Relaxed structures: Li2CrSe2

In Li2CrSe2, every Cr atom was replaced by Nb or Ta. Each began in the structure of Li2CrSe2, and the atoms and the lattice relaxed within its symmetry.

Li2CrSe2 (P-4m2), spin-polarized, relaxed in LDA (Quantum ESPRESSO):
{"group": "P-4m2", "cell": {"a": 4.061, "c": 5.89}, "sites": [["Cr", "1c", 0.5, 0.5, 0.5], ["Li", "1a", 0, 0, 0], ["Li", "1d", 0, 0, 0.5], ["Se", "2g", 0, 0.5, 0.2604]]}

Li2CrSe2 (P-4m2), spin-polarized, relaxed in r2SCAN (GPAW):
{"group": "P-4m2", "cell": {"a": 4.219, "c": 5.983}, "sites": [["Cr", "1c", 0.5, 0.5, 0.5], ["Li", "1a", 0, 0, 0], ["Li", "1d", 0, 0, 0.5], ["Se", "2g", 0, 0.5, 0.2644]]}

Li2CrSe2 (P-4m2), spin-polarized, relaxed in WC (SIESTA):
{"group": "P-4m2", "cell": {"a": 4.175, "c": 6.017}, "sites": [["Cr", "1c", 0.5, 0.5, 0.5], ["Li", "1a", 0, 0, 0], ["Li", "1d", 0, 0, 0.5], ["Se", "2g", 0, 0.5, 0.2619]]}

Li2NbSe2 (P-4m2), relaxed in LDA (Quantum ESPRESSO):
{"group": "P-4m2", "cell": {"a": 4.033, "c": 6.022}, "sites": [["Li", "1a", 0, 0, 0], ["Li", "1d", 0, 0, 0.5], ["Nb", "1c", 0.5, 0.5, 0.5], ["Se", "2g", 0, 0.5, 0.2477]]}

Li2NbSe2 (P-4m2), relaxed in r2SCAN (VASP):
{"group": "P-4m2", "cell": {"a": 4.158, "c": 6.097}, "sites": [["Li", "1a", 0, 0, 0], ["Li", "1d", 0, 0, 0.5], ["Nb", "1c", 0.5, 0.5, 0.5], ["Se", "2g", 0, 0.5, 0.2553]]}

Li2NbSe2 (P-4m2), relaxed in WC (SIESTA):
{"group": "P-4m2", "cell": {"a": 4.143, "c": 6.13}, "sites": [["Li", "1a", 0, 0, 0], ["Li", "1d", 0, 0, 0.5], ["Nb", "1c", 0.5, 0.5, 0.5], ["Se", "2g", 0, 0.5, 0.2521]]}

Li2TaSe2 (P-4m2), unstable to distortion according to a learned potential, relaxed in LDA (Quantum ESPRESSO):
{"group": "P-4m2", "cell": {"a": 3.796, "c": 6.614}, "sites": [["Li", "1a", 0, 0, 0], ["Li", "1d", 0, 0, 0.5], ["Se", "2g", 0, 0.5, 0.2471], ["Ta", "1c", 0.5, 0.5, 0.5]]}

Li2TaSe2 (P-4m2), unstable to distortion according to a learned potential, relaxed in WC (SIESTA):
{"group": "P-4m2", "cell": {"a": 3.823, "c": 6.903}, "sites": [["Li", "1a", 0, 0, 0], ["Li", "1d", 0, 0, 0.5], ["Se", "2g", 0, 0.5, 0.2497], ["Ta", "1c", 0.5, 0.5, 0.5]]}

Li2NbSe2 (P-4m2), held on the lattice of Li2CrSe2, relaxed in PBEsol (VASP):
{"group": "P-4m2", "cell": {"a": 4.134, "c": 5.975}, "sites": [["Li", "1a", 0, 0, 0], ["Li", "1d", 0, 0, 0.5], ["Nb", "1c", 0.5, 0.5, 0.5], ["Se", "2g", 0, 0.5, 0.2526]]}

Li2NbSe2 (P-4m2), held on the lattice of Li2CrSe2, relaxed in LDA (Quantum ESPRESSO):
{"group": "P-4m2", "cell": {"a": 4.061, "c": 5.889}, "sites": [["Li", "1a", 0, 0, 0], ["Li", "1d", 0, 0, 0.5], ["Nb", "1c", 0.5, 0.5, 0.5], ["Se", "2g", 0, 0.5, 0.2459]]}

Li2NbSe2 (P-4m2), held on the lattice of Li2CrSe2, relaxed in r2SCAN (VASP):
{"group": "P-4m2", "cell": {"a": 4.208, "c": 5.969}, "sites": [["Li", "1a", 0, 0, 0], ["Li", "1d", 0, 0, 0.5], ["Nb", "1c", 0.5, 0.5, 0.5], ["Se", "2g", 0, 0.5, 0.2554]]}

Li2NbSe2 (P-4m2), held on the lattice of Li2CrSe2, relaxed in WC (SIESTA):
{"group": "P-4m2", "cell": {"a": 4.175, "c": 6.015}, "sites": [["Li", "1a", 0, 0, 0], ["Li", "1d", 0, 0, 0.5], ["Nb", "1c", 0.5, 0.5, 0.5], ["Se", "2g", 0, 0.5, 0.2513]]}
